Relaxed structures: R-3m RbNdS2(0001) on C2/m In2Ge2O7(010)

6 cells of RbNdS2(0001) on 3 of In2Ge2O7(010), with [1-100] along [101]; the film is strained by +4.7% and +1.1% in the plane and −2.5% along its normal. The learned potential PET-MAD placed the film on the substrate, for up to three pairs of terminations. DFT then relaxed up to 6 Å on each side of the interface, with the rest of the substrate held and the rest of the film rigid, and the same atoms of each slab alone.

The interface (30 Ge, 30 In, 18 Nd, 105 O, 18 Rb and 36 S atoms), relaxed in r2SCAN+rVV10:
237
Lattice="3.5105 6.5385 0 -11.305 6.5385 0 0 0 57.6" pbc="T T F"
O 0.713 1.854 6.708
O -7.083 4.686 6.704
O -2.145 4.686 6.704
O -5.653 8.393 6.708
O -0.715 8.393 6.708
O -8.512 11.224 6.704
In -5.653 3.272 6.919
In -0.715 3.272 6.919
In -7.081 9.811 6.919
O -8.835 6.54 7.788
O -3.897 6.54 7.788
O 1.042 6.54 7.788
Ge -7.989 5.064 8.172
Ge -3.05 5.064 8.172
Ge 1.888 5.064 8.172
Ge -9.682 8.016 8.173
Ge -4.744 8.017 8.173
Ge 0.195 8.017 8.173
O -1.941 2.545 8.469
O -4.426 3.999 8.47
O 0.513 3.999 8.47
O -8.307 9.083 8.469
O -3.369 9.083 8.469
O -5.854 10.538 8.47
O 0.666 1.473 9.655
O -7.033 5.066 9.655
O -2.095 5.066 9.655
O -5.701 8.011 9.655
O -0.762 8.011 9.655
O -8.461 11.605 9.655
In -5.653 3.271 10.07
In -0.714 3.271 10.07
In -7.081 9.809 10.07
In -0.001 0.001 11.013
In -6.367 6.539 11.013
In -1.429 6.539 11.013
O -1.387 1.701 11.297
O -4.981 4.838 11.299
O -0.042 4.838 11.299
O -7.754 8.24 11.297
O -2.815 8.24 11.297
O -6.409 11.377 11.299
Ge -2.392 1.733 12.733
O -3.183 3.269 12.733
O 1.755 3.269 12.733
Ge -3.974 4.805 12.733
Ge 0.964 4.805 12.733
O -7.582 5.948 12.733
O -2.644 5.948 12.733
O 2.294 5.948 12.733
O -10.089 7.129 12.733
O -5.151 7.129 12.733
O -0.212 7.129 12.733
Ge -8.759 8.272 12.733
Ge -3.82 8.272 12.733
O -4.611 9.808 12.733
Ge -5.402 11.344 12.733
O -1.421 1.696 14.197
O -4.946 4.842 14.197
O -0.007 4.842 14.197
O -7.787 8.235 14.197
O -2.849 8.235 14.197
O -6.374 11.38 14.197
In 0 0 14.437
In -6.367 6.538 14.437
In -1.428 6.538 14.437
In -5.652 3.269 15.432
In -0.714 3.269 15.432
In -7.08 9.808 15.432
O 0.707 1.573 15.673
O -7.073 4.966 15.673
O -2.135 4.966 15.673
O -5.66 8.111 15.673
O -0.721 8.111 15.673
O -8.501 11.504 15.673
O -1.93 2.679 17.137
O -4.436 3.86 17.137
O 0.502 3.86 17.137
Ge -8.045 5.003 17.137
Ge -3.106 5.003 17.137
Ge 1.832 5.003 17.137
O -8.836 6.538 17.137
O -3.897 6.538 17.137
O 1.041 6.538 17.137
Ge -9.627 8.074 17.137
Ge -4.688 8.074 17.137
Ge 0.25 8.074 17.137
O -8.297 9.217 17.137
O -3.358 9.217 17.137
O -5.864 10.398 17.137
O 0.707 1.573 18.601
O -7.073 4.966 18.601
O -2.135 4.966 18.601
O -5.66 8.111 18.601
O -0.721 8.111 18.601
O -8.501 11.504 18.601
In -5.652 3.269 18.842
In -0.714 3.269 18.842
In -7.08 9.808 18.842
In 0 0 19.837
In -6.367 6.538 19.837
In -1.428 6.538 19.837
O -1.421 1.696 20.077
O -4.946 4.842 20.077
O -0.007 4.842 20.077
O -7.787 8.235 20.077
O -2.849 8.235 20.077
O -6.374 11.38 20.077
Ge -2.392 1.733 21.541
O -3.183 3.269 21.541
O 1.755 3.269 21.541
Ge -3.974 4.805 21.541
Ge 0.964 4.805 21.541
O -7.582 5.948 21.541
O -2.644 5.948 21.541
O 2.294 5.948 21.541
O -10.089 7.129 21.541
O -5.151 7.129 21.541
O -0.212 7.129 21.541
Ge -8.759 8.272 21.541
Ge -3.82 8.272 21.541
O -4.611 9.808 21.541
Ge -5.402 11.344 21.541
O -1.425 1.717 23.008
O -4.959 4.84 22.985
O -0.005 4.823 23.006
O -7.765 8.236 22.981
O -2.817 8.23 22.984
O -6.4 11.39 22.985
In -6.369 6.532 23.246
In -1.41 6.521 23.247
In 3.482 6.548 23.247
In -5.621 3.254 24.208
In -7.09 9.821 24.198
In -0.709 3.271 24.316
O 0.689 1.535 24.502
O -7.053 4.981 24.51
O -2.104 5.001 24.53
O -5.66 8.082 24.497
O -0.715 8.034 24.567
O -8.508 11.561 24.564
O -4.392 3.97 25.834
O -8.332 9.109 25.804
O -3.34 9.157 25.882
O -5.881 10.459 25.886
O -1.921 2.596 25.994
O 0.457 3.932 26.021
Ge -7.982 4.988 25.999
Ge -2.995 5.045 26.043
Ge -9.707 8.013 26
Ge -4.729 8.065 25.98
Ge 1.873 4.976 26.064
Ge 0.207 8.047 26.066
O -8.792 6.525 26.171
O -3.888 6.552 26.195
O 1.082 6.538 26.327
In -5.589 3.412 27.449
In -7.135 9.631 27.436
O 0.696 1.632 27.467
O -7.076 4.815 27.504
O -2.092 4.871 27.514
O -5.659 8.225 27.475
O -0.789 8.312 27.516
O -8.455 11.234 27.527
In -0.777 3.147 27.767
Rb -9.645 5.985 28.805
Rb 0.505 6.065 28.944
Rb -3.377 7.162 28.888
S -0.804 3.205 30.301
S -4.772 9.83 30.888
S -4.687 5.379 30.959
S 2.849 5.478 31.018
S -8.336 7.677 30.96
S -1.049 7.676 31.054
Nd 1.719 3.242 32.258
Nd -5.924 7.627 32.319
Nd -2.248 5.499 32.39
Nd 1.482 7.57 32.369
Nd -2.323 9.815 32.371
Nd -6.004 11.978 32.448
S 0.301 5.384 33.735
S 0.436 1.153 33.811
S -3.241 3.241 33.811
S -7.074 5.441 33.905
S -3.461 7.576 33.872
S -7.218 9.792 33.855
Rb -0.829 3.229 36.096
Rb -4.597 5.409 36.096
Rb 2.811 5.409 36.096
Rb -8.365 7.588 36.096
Rb -0.957 7.588 36.096
Rb -4.726 9.768 36.096
S 1.633 3.238 38.357
S -2.135 5.417 38.357
S -5.903 7.597 38.357
S 1.505 7.597 38.357
S -2.264 9.776 38.357
S -6.032 11.956 38.357
Nd 0.471 1.048 39.817
Nd -3.297 3.228 39.817
Nd -7.066 5.407 39.817
Nd 0.342 5.407 39.817
Nd -3.426 7.587 39.817
Nd -7.195 9.766 39.817
S -0.821 3.218 41.284
S -4.589 5.397 41.284
S 2.818 5.397 41.284
S -8.358 7.577 41.284
S -0.95 7.577 41.284
S -4.718 9.756 41.284
Rb 1.641 3.229 43.541
Rb -2.128 5.409 43.541
Rb -5.896 7.588 43.541
Rb 1.512 7.588 43.541
Rb -2.257 9.768 43.541
Rb -6.025 11.947 43.541
S 0.493 1.057 45.772
S -3.275 3.236 45.772
S -7.043 5.416 45.772
S 0.336 5.367 45.765
S -3.432 7.546 45.765
S -7.201 9.726 45.765
Nd 2.836 5.396 47.242
Nd -0.932 7.575 47.242
Nd -4.7 9.755 47.242
Nd -0.82 3.179 47.324
Nd -4.589 5.358 47.324
Nd -8.357 7.538 47.324
S 1.683 3.22 48.823
S -2.086 5.4 48.823
S 1.527 7.522 48.762
S -5.854 7.579 48.823
S -2.241 9.701 48.762
S -6.01 11.881 48.762
Rb 0.404 5.372 50.768
Rb -3.365 7.552 50.768
Rb -7.133 9.731 50.768

The strained slab of R-3m RbNdS2(0001) alone (18 Nd, 18 Rb and 36 S atoms), relaxed in r2SCAN+rVV10:
72
Lattice="3.5105 6.5385 0 -11.305 6.5385 0 0 0 35.84" pbc="T T F"
Rb -9.459 5.508 6.994
Rb 0.36 5.373 7.095
Rb -3.573 7.651 7.102
S -0.842 3.269 9.048
S 2.835 5.427 9.02
S -4.634 5.462 9.047
S -1.001 7.576 8.971
S -4.787 9.826 9.028
S -8.414 7.571 9.092
Nd 1.631 3.21 10.475
Nd -2.157 5.402 10.522
Nd -5.94 7.589 10.498
Nd 1.505 7.623 10.462
Nd -2.266 9.804 10.463
Nd -6.048 11.966 10.654
S 0.435 1.062 12.006
S -3.322 3.208 11.959
S -7.057 5.393 12.011
S 0.347 5.426 11.96
S -3.432 7.613 11.965
S -7.218 9.755 12.017
Rb -0.827 3.207 14.251
Rb -4.595 5.387 14.251
Rb 2.812 5.387 14.251
Rb -8.364 7.566 14.251
Rb -0.956 7.566 14.251
Rb -4.724 9.746 14.251
S 1.635 3.215 16.511
S -2.133 5.395 16.511
S -5.901 7.574 16.511
S 1.506 7.574 16.511
S -2.262 9.754 16.511
S -6.03 11.933 16.511
Nd 0.473 1.026 17.972
Nd -3.296 3.206 17.972
Nd -7.064 5.385 17.972
Nd 0.344 5.385 17.972
Nd -3.425 7.565 17.972
Nd -7.193 9.744 17.972
S -0.819 3.196 19.439
S -4.588 5.375 19.439
S 2.82 5.375 19.439
S -8.356 7.555 19.439
S -0.948 7.555 19.439
S -4.717 9.734 19.439
Rb 1.642 3.207 21.696
Rb -2.126 5.387 21.696
Rb -5.894 7.566 21.696
Rb 1.513 7.566 21.696
Rb -2.255 9.746 21.696
Rb -6.023 11.925 21.696
S 0.495 1.035 23.926
S -3.273 3.214 23.926
S 0.338 5.344 23.919
S -7.041 5.394 23.926
S -3.431 7.524 23.919
S -7.199 9.703 23.919
Nd 2.838 5.374 25.396
Nd -0.93 7.553 25.396
Nd -4.699 9.733 25.396
Nd -0.818 3.157 25.478
Nd -4.587 5.336 25.478
Nd -8.355 7.516 25.478
S 1.529 7.499 26.917
S -2.24 9.679 26.917
S -6.008 11.858 26.917
S 1.684 3.198 26.978
S -2.084 5.378 26.978
S -5.852 7.557 26.978
Rb 0.405 5.35 28.922
Rb -3.363 7.529 28.922
Rb -7.131 9.709 28.922
